Relaxed structures: P4/nmm TmOI(001) on R-3m Sr3V2O8(01-12)

6 cells of TmOI(001) on 2 of Sr3V2O8(01-12), with [100] along [01-1-1]; the film is strained by −3.4% and −3.5% in the plane and +3.5% along its normal. The learned potential PET-MAD placed the film on the substrate, for up to three pairs of terminations. DFT then relaxed up to 6 Å on each side of the interface, with the rest of the substrate held and the rest of the film rigid, and the same atoms of each slab alone.

The interface (24 I, 104 O, 30 Sr, 24 Tm and 20 V atoms), relaxed in r2SCAN+rVV10:
202
Lattice="0 7.4446 0 -11.1574 0 0 0 0 53.76" pbc="T T F"
O -8.801 3.592 6.879
O -3.222 3.592 6.879
Sr -11.073 2.872 7.527
Sr -5.494 2.872 7.527
O -8.991 6.242 7.649
O -3.412 6.242 7.649
V -8.491 4.714 8.105
V -2.912 4.714 8.105
O -6.817 4.606 8.655
O -1.238 4.606 8.655
O -6.856 1.289 8.921
O -1.278 1.289 8.921
O -9.764 1.445 9.04
O -4.185 1.445 9.04
Sr -10.907 6.611 9.233
Sr -5.328 6.611 9.233
O -9.602 4.329 9.398
O -4.024 4.329 9.398
V -8.291 1.159 9.854
V -2.712 1.159 9.854
O -8.421 7.092 10.632
O -2.842 7.092 10.632
Sr -11.126 2.866 10.879
Sr -5.547 2.866 10.879
O -8.171 2.357 11.077
O -2.592 2.357 11.077
O -5.645 5.377 11.419
O -0.066 5.377 11.419
Sr -8.354 4.875 11.662
Sr -2.775 4.875 11.662
O -11.12 0.682 11.892
O -5.541 0.682 11.892
V -5.579 6.603 12.618
V 0 6.603 12.618
O -9.762 3.368 13.277
O -6.974 3.368 13.277
O -4.183 3.368 13.277
O -1.395 3.368 13.277
Sr -8.368 1.174 13.437
Sr -2.789 1.174 13.437
O -9.762 6.424 13.598
O -6.974 6.424 13.598
O -4.183 6.424 13.598
O -1.395 6.424 13.598
V -5.579 3.189 14.256
V 0 3.189 14.256
O -5.579 1.658 14.991
O 0 1.658 14.991
Sr -8.368 4.953 15.196
Sr -2.789 4.953 15.196
O -5.579 4.414 15.456
O 0 4.414 15.456
O -8.368 0.024 15.774
O -2.789 0.024 15.774
Sr -5.579 6.93 16.034
Sr 0 6.93 16.034
O -8.368 2.78 16.239
O -2.789 2.78 16.239
V -8.368 1.248 16.974
V -2.789 1.248 16.974
O -9.764 5.458 17.632
O -6.973 5.458 17.632
O -4.185 5.458 17.632
O -1.394 5.458 17.632
Sr -5.579 3.264 17.793
Sr 0 3.264 17.793
O -9.764 1.07 17.953
O -6.973 1.07 17.953
O -4.185 1.07 17.953
O -1.394 1.07 17.953
V -8.368 5.28 18.612
V -2.789 5.28 18.612
O -8.368 3.748 19.347
O -2.789 3.748 19.347
Sr -5.579 7.043 19.552
Sr 0 7.043 19.552
O -8.368 6.504 19.812
O -2.789 6.504 19.812
O -5.579 2.114 20.13
O 0 2.114 20.13
Sr -8.368 1.576 20.389
Sr -2.789 1.576 20.389
O -5.579 4.87 20.595
O 0 4.87 20.595
V -5.579 3.339 21.33
V 0 3.339 21.33
O -9.762 0.104 21.988
O -6.974 0.104 21.988
O -4.183 0.104 21.988
O -1.395 0.104 21.988
Sr -8.368 5.354 22.149
Sr -2.789 5.354 22.149
O -9.762 3.16 22.309
O -6.974 3.16 22.309
O -4.183 3.16 22.309
O -1.395 3.16 22.309
V -5.579 7.37 22.968
V 0 7.37 22.968
O -0.017 5.839 23.667
O -5.62 5.858 23.723
Sr -8.37 1.627 23.921
Sr -2.825 1.682 23.93
O -5.548 1.161 24.144
O -11.056 1.138 24.193
O -8.577 4.164 24.52
O -2.933 4.197 24.504
Sr -5.633 3.656 24.74
Sr -0.027 3.688 24.699
O -2.691 6.918 24.918
O -8.344 6.869 25.051
V -2.836 5.417 25.709
V -8.444 5.326 25.78
O -7.22 2.139 26.148
O -1.476 2.242 26.215
Sr -5.87 7.343 26.316
Sr -0.183 7.404 26.417
O -4.32 1.951 26.613
O -6.95 5.039 26.555
O -1.377 5.151 26.561
O -4.279 5.31 26.625
O -9.873 5.18 26.729
O -9.898 1.897 27.258
V -2.735 1.857 27.356
V -8.157 1.834 27.585
O -2.276 0.363 27.945
O -7.612 0.323 28.064
Sr -5.422 3.688 28.089
Sr -0.187 3.686 28.114
O -2.7 3.043 28.569
O -7.661 2.975 28.731
I -5.393 1.479 31.099
I -9.139 5.13 31.095
I -5.409 5.23 31.133
I -1.689 5.178 31.114
I -9.139 1.4 31.173
I -1.659 1.438 31.169
Tm -7.28 3.299 33.033
Tm -3.535 3.3 33.043
Tm -7.284 7.042 33.044
Tm -3.533 7.048 33.05
Tm -10.982 3.295 33.063
Tm -10.981 7.037 33.059
O -5.408 3.309 34.139
O -7.267 5.169 34.135
O -3.545 5.173 34.139
O -5.408 7.037 34.139
O -10.983 1.445 34.194
O -7.266 1.449 34.157
O -3.546 1.451 34.165
O -9.12 3.305 34.169
O -1.689 3.308 34.169
O -10.984 5.166 34.165
O -9.121 7.028 34.175
O -1.688 7.032 34.171
Tm -5.407 5.171 35.248
Tm -9.121 1.447 35.284
Tm -1.687 1.448 35.285
Tm -5.408 1.451 35.263
Tm -9.123 5.166 35.271
Tm -1.688 5.17 35.271
I -10.984 3.309 37.186
I -7.265 3.309 37.186
I -3.546 3.309 37.186
I -10.984 7.031 37.186
I -7.265 7.031 37.186
I -3.546 7.031 37.186
I -9.126 1.448 40.549
I -5.407 1.448 40.549
I -1.687 1.448 40.549
I -9.126 5.17 40.549
I -5.407 5.17 40.549
I -1.687 5.17 40.549
Tm -10.986 3.309 42.48
Tm -7.267 3.309 42.48
Tm -3.548 3.309 42.48
Tm -10.986 7.031 42.48
Tm -7.267 7.031 42.48
Tm -3.548 7.031 42.48
O -10.988 1.448 43.64
O -7.269 1.448 43.64
O -3.549 1.448 43.64
O -9.127 3.309 43.641
O -5.408 3.309 43.641
O -1.689 3.309 43.641
O -10.988 5.17 43.64
O -7.269 5.17 43.64
O -3.549 5.17 43.64
O -9.127 7.031 43.641
O -5.408 7.031 43.641
O -1.689 7.031 43.641
Tm -9.13 1.448 44.806
Tm -5.411 1.448 44.806
Tm -1.692 1.448 44.806
Tm -9.13 5.17 44.806
Tm -5.411 5.17 44.806
Tm -1.692 5.17 44.806
I -10.987 3.31 46.755
I -7.268 3.31 46.755
I -3.549 3.31 46.755
I -10.987 7.032 46.755
I -7.268 7.032 46.755
I -3.549 7.032 46.755

The strained slab of P4/nmm TmOI(001) alone (24 I, 24 O and 24 Tm atoms), relaxed in r2SCAN+rVV10:
72
Lattice="0 7.4446 0 -11.1574 0 0 0 0 28.8" pbc="T T F"
I -9.125 1.45 6.664
I -5.406 1.45 6.664
I -1.686 1.45 6.664
I -9.125 5.172 6.664
I -5.406 5.172 6.664
I -1.686 5.172 6.664
Tm -10.985 3.311 8.584
Tm -7.265 3.311 8.584
Tm -3.546 3.311 8.584
Tm -10.985 7.033 8.584
Tm -7.265 7.033 8.584
Tm -3.546 7.033 8.584
O -10.984 1.45 9.694
O -7.265 1.45 9.694
O -3.546 1.45 9.694
O -9.125 3.311 9.695
O -5.406 3.311 9.695
O -1.686 3.311 9.695
O -10.984 5.172 9.694
O -7.265 5.172 9.694
O -3.546 5.172 9.694
O -9.125 7.033 9.695
O -5.406 7.033 9.695
O -1.686 7.033 9.695
Tm -9.125 1.45 10.806
Tm -5.406 1.45 10.806
Tm -1.686 1.45 10.806
Tm -9.125 5.172 10.806
Tm -5.406 5.172 10.806
Tm -1.686 5.172 10.806
I -10.984 3.311 12.729
I -7.265 3.311 12.729
I -3.546 3.311 12.729
I -10.984 7.033 12.729
I -7.265 7.033 12.729
I -3.546 7.033 12.729
I -9.125 1.45 16.092
I -5.406 1.45 16.092
I -1.687 1.45 16.092
I -9.125 5.173 16.092
I -5.406 5.173 16.092
I -1.687 5.173 16.092
Tm -10.986 3.311 18.023
Tm -7.266 3.311 18.023
Tm -3.547 3.311 18.023
Tm -10.986 7.033 18.023
Tm -7.266 7.033 18.023
Tm -3.547 7.033 18.023
O -10.987 1.45 19.183
O -7.268 1.45 19.183
O -3.549 1.45 19.183
O -9.127 3.311 19.184
O -5.408 3.311 19.184
O -1.689 3.311 19.184
O -10.987 5.172 19.183
O -7.268 5.172 19.183
O -3.549 5.172 19.183
O -9.127 7.033 19.184
O -5.408 7.033 19.184
O -1.689 7.033 19.184
Tm -9.13 1.45 20.349
Tm -5.411 1.45 20.349
Tm -1.692 1.45 20.349
Tm -9.13 5.172 20.349
Tm -5.411 5.172 20.349
Tm -1.692 5.172 20.349
I -10.987 3.312 22.298
I -7.268 3.312 22.298
I -3.549 3.312 22.298
I -10.987 7.034 22.298
I -7.268 7.034 22.298
I -3.549 7.034 22.298
